Relaxed structures: Ti5Ni7

Films of Ti5Ni7 with (10-10) faces were cut to different thicknesses. Each has the bulk's composition, and bare surfaces. The in-plane lattice was held at the bulk's, and all atoms relaxed.

The (10-10) surface of Ti5Ni7 (P-3m1), 4.1 Å film, relaxed in r2SCAN:
12
Lattice="4.7827 0 0 0 7.7269 0 0 0 15.8086" pbc="T T F"
Ni 2.391 1.859 6.489
Ti 0 0.37 6.572
Ti 0 3.228 6.804
Ni 1.143 5.772 7.257
Ni 3.639 5.772 7.257
Ti 2.391 0 7.904
Ni 2.391 3.863 7.904
Ni 1.143 1.955 8.551
Ni 3.639 1.955 8.551
Ti 0 4.499 9.004
Ti 0 7.357 9.236
Ni 2.391 5.868 9.32

The (10-10) surface of Ti5Ni7 (P-3m1), 4.1 Å film, relaxed in PBEsol:
12
Lattice="4.758 0 0 0 7.6897 0 0 0 15.8086" pbc="T T F"
Ni 2.379 1.865 6.495
Ti 0 0.379 6.589
Ti 0 3.213 6.818
Ni 1.14 5.751 7.249
Ni 3.618 5.751 7.249
Ti 2.379 0 7.904
Ni 2.379 3.845 7.904
Ni 1.14 1.938 8.56
Ni 3.618 1.938 8.56
Ti 0 4.477 8.991
Ti 0 7.311 9.219
Ni 2.379 5.825 9.314

The (10-10) surface of Ti5Ni7 (P-3m1), 8.2 Å film, relaxed in r2SCAN:
24
Lattice="4.7827 0 0 0 7.7269 0 0 0 19.9293" pbc="T T F"
Ti 0 0.502 6.438
Ni 2.391 1.935 6.449
Ti 0 3.382 6.862
Ni 1.118 5.786 7.342
Ni 3.664 5.786 7.342
Ti 2.391 0.012 7.724
Ni 2.391 3.893 7.908
Ni 1.161 1.929 8.543
Ni 3.622 1.929 8.543
Ti 0 7.334 9.216
Ni 2.391 5.838 9.357
Ti 0 4.454 9.469
Ti 2.391 3.273 10.46
Ni 0 1.889 10.572
Ti 2.391 0.393 10.714
Ni 1.23 5.798 11.386
Ni 3.553 5.798 11.386
Ni 0 3.833 12.021
Ti 0 7.715 12.205
Ni 1.273 1.941 12.587
Ni 3.51 1.941 12.587
Ti 2.391 4.345 13.067
Ni 0 5.792 13.48
Ti 2.391 7.225 13.491

The (10-10) surface of Ti5Ni7 (P-3m1), 8.2 Å film, relaxed in PBEsol:
24
Lattice="4.758 0 0 0 7.6897 0 0 0 19.9293" pbc="T T F"
Ti 0 0.495 6.485
Ni 2.379 1.921 6.468
Ti 0 3.361 6.875
Ni 1.116 5.748 7.34
Ni 3.642 5.748 7.34
Ti 2.379 0.001 7.747
Ni 2.379 3.862 7.913
Ni 1.157 1.915 8.559
Ni 3.601 1.915 8.559
Ti 0 7.293 9.23
Ni 2.379 5.792 9.352
Ti 0 4.427 9.452
Ti 2.379 3.263 10.477
Ni 0 1.898 10.577
Ti 2.379 0.397 10.7
Ni 1.222 5.775 11.37
Ni 3.536 5.775 11.37
Ni 0 3.828 12.016
Ti 0 -0.001 12.182
Ni 1.263 1.942 12.589
Ni 3.495 1.942 12.589
Ti 2.379 4.329 13.054
Ti 2.379 7.195 13.444
Ni 0 5.769 13.461

The (10-10) surface of Ti5Ni7 (P-3m1), 12.4 Å film, relaxed in r2SCAN:
36
Lattice="4.7827 0 0 0 7.7269 0 0 0 24.0499" pbc="T T F"
Ti 0 0.569 6.419
Ni 2.391 1.988 6.462
Ti 0 3.385 6.861
Ni 1.122 5.789 7.319
Ni 3.661 5.789 7.319
Ti 2.391 0.035 7.679
Ni 2.391 3.909 7.953
Ni 1.166 1.954 8.568
Ni 3.617 1.954 8.568
Ti 0 7.319 9.136
Ni 2.391 5.855 9.337
Ti 0 4.46 9.439
Ti 2.391 0.421 10.589
Ni 0 1.935 10.59
Ti 2.391 3.283 10.633
Ni 1.231 5.789 11.363
Ni 3.552 5.789 11.363
Ti 0 0 12.025
Ni 0 3.863 12.025
Ni 1.231 1.938 12.687
Ni 3.552 1.938 12.687
Ti 2.391 4.443 13.417
Ni 0 5.791 13.46
Ti 2.391 7.305 13.461
Ti 0 3.267 14.611
Ni 2.391 1.872 14.713
Ti 0 0.408 14.914
Ni 1.166 5.773 15.482
Ni 3.617 5.773 15.482
Ni 2.391 3.818 16.097
Ti 2.391 7.692 16.371
Ni 1.122 1.938 16.731
Ni 3.661 1.938 16.731
Ti 0 4.342 17.189
Ni 2.391 5.739 17.588
Ti 0 7.157 17.631

The (10-10) surface of Ti5Ni7 (P-3m1), 12.4 Å film, relaxed in PBEsol:
36
Lattice="4.758 0 0 0 7.6897 0 0 0 24.0499" pbc="T T F"
Ti 0 0.553 6.48
Ni 2.379 1.967 6.487
Ti 0 3.363 6.884
Ni 1.119 5.752 7.329
Ni 3.639 5.752 7.329
Ti 2.379 0.021 7.718
Ni 2.379 3.876 7.96
Ni 1.161 1.937 8.589
Ni 3.597 1.937 8.589
Ti 0 7.279 9.169
Ni 2.379 5.805 9.346
Ti 0 4.432 9.435
Ti 2.379 0.422 10.602
Ni 0 1.932 10.601
Ti 2.379 3.276 10.639
Ni 1.225 5.756 11.363
Ni 3.534 5.756 11.363
Ti 0 0 12.025
Ni 0 3.845 12.025
Ni 1.225 1.934 12.687
Ni 3.534 1.934 12.687
Ti 2.379 4.414 13.411
Ni 0 5.758 13.449
Ti 2.379 7.268 13.448
Ti 0 3.257 14.615
Ni 2.379 1.885 14.704
Ti 0 0.411 14.881
Ni 1.161 5.753 15.46
Ni 3.597 5.753 15.46
Ni 2.379 3.813 16.09
Ti 2.379 7.669 16.332
Ni 1.119 1.937 16.721
Ni 3.639 1.937 16.721
Ti 0 4.326 17.165
Ni 2.379 5.723 17.563
Ti 0 7.136 17.57
